Relaxed surfaces of CrO2 (P42/mnm)

Miller indices refer to the conventional cell with roughly a = 4.4 Å, c = 2.9 Å. A slab's termination, or an adsorbate's site, needn't be the most stable one. Unless it was free, the lattice is the bulk crystal's, which may come from another functional.

A (110) slab (6 Cr and 12 O atoms, net moment 12 μB), relaxed in RPBE:
18
Lattice="2.9428 0 0 0 6.3445 0 0 0 23.1112" pbc="T T F"
O 0 0 7.203
O 1.471 1.972 8.237
O 1.471 4.372 8.237
Cr 1.471 0 8.25
Cr 0 3.172 8.507
O 0 0 9.624
O 0 3.172 10.301
Cr 0 0 11.556
O 1.471 1.251 11.556
Cr 1.471 3.172 11.556
O 1.471 5.094 11.556
O 0 3.172 12.811
O 0 0 13.487
Cr 0 3.172 14.604
Cr 1.471 0 14.861
O 1.471 1.972 14.874
O 1.471 4.372 14.874
O 0 0 15.908

A (110) slab with H added as an adsorbate (12 Cr, 1 H and 24 O atoms, net moment 25 μB), relaxed in RPBE with the first 22 atoms held:
37
Lattice="5.8857 0 0 0 6.3445 0 0 0 23.1112" pbc="T T F"
O 0 0 5.953
O 2.943 0 5.953
Cr 1.471 0 7
Cr 4.414 0 7
O 1.471 1.972 6.987
O 4.414 1.972 6.987
O 1.471 4.372 6.987
O 4.414 4.372 6.987
Cr 0 3.172 7.257
Cr 2.943 3.172 7.257
O 0 0 8.374
O 2.943 0 8.374
O 0 3.172 9.051
O 2.943 3.172 9.051
Cr 0 0 10.306
Cr 2.943 0 10.306
O 1.471 1.251 10.306
O 4.414 1.251 10.306
Cr 1.471 3.172 10.306
Cr 4.414 3.172 10.306
O 1.471 5.094 10.306
O 4.414 5.094 10.306
O 0 3.172 11.56
O 2.943 3.172 11.56
O 0 0 12.293
O 2.943 0 12.27
Cr 0 3.172 13.354
Cr 2.943 3.172 13.352
Cr 1.528 0 13.557
Cr 4.358 0 13.557
O 1.475 1.968 13.623
O 4.411 1.968 13.623
O 1.475 4.377 13.623
O 4.411 4.377 13.623
O 2.943 0 14.716
O 0 0 14.824
H 0 0 15.791

A (110) slab (12 Cr and 24 O atoms, net moment 24 μB), relaxed in RPBE with the first 22 atoms held:
36
Lattice="5.8857 0 0 0 6.3445 0 0 0 23.1112" pbc="T T F"
O 0 0 5.953
O 2.943 0 5.953
Cr 1.471 0 7
Cr 4.414 0 7
O 1.471 1.972 6.987
O 4.414 1.972 6.987
O 1.471 4.372 6.987
O 4.414 4.372 6.987
Cr 0 3.172 7.257
Cr 2.943 3.172 7.257
O 0 0 8.374
O 2.943 0 8.374
O 0 3.172 9.051
O 2.943 3.172 9.051
Cr 0 0 10.306
Cr 2.943 0 10.306
O 1.471 1.251 10.306
O 4.414 1.251 10.306
Cr 1.471 3.172 10.306
Cr 4.414 3.172 10.306
O 1.471 5.094 10.306
O 4.414 5.094 10.306
O 0 3.172 11.561
O 2.943 3.172 11.561
O 0 0 12.235
O 2.943 0 12.237
Cr 0 3.172 13.354
Cr 2.943 3.172 13.354
Cr 1.473 0 13.61
Cr 4.413 0 13.61
O 1.472 1.971 13.624
O 4.414 1.971 13.624
O 1.472 4.373 13.624
O 4.414 4.373 13.624
O 0 0 14.654
O 2.943 0 14.659
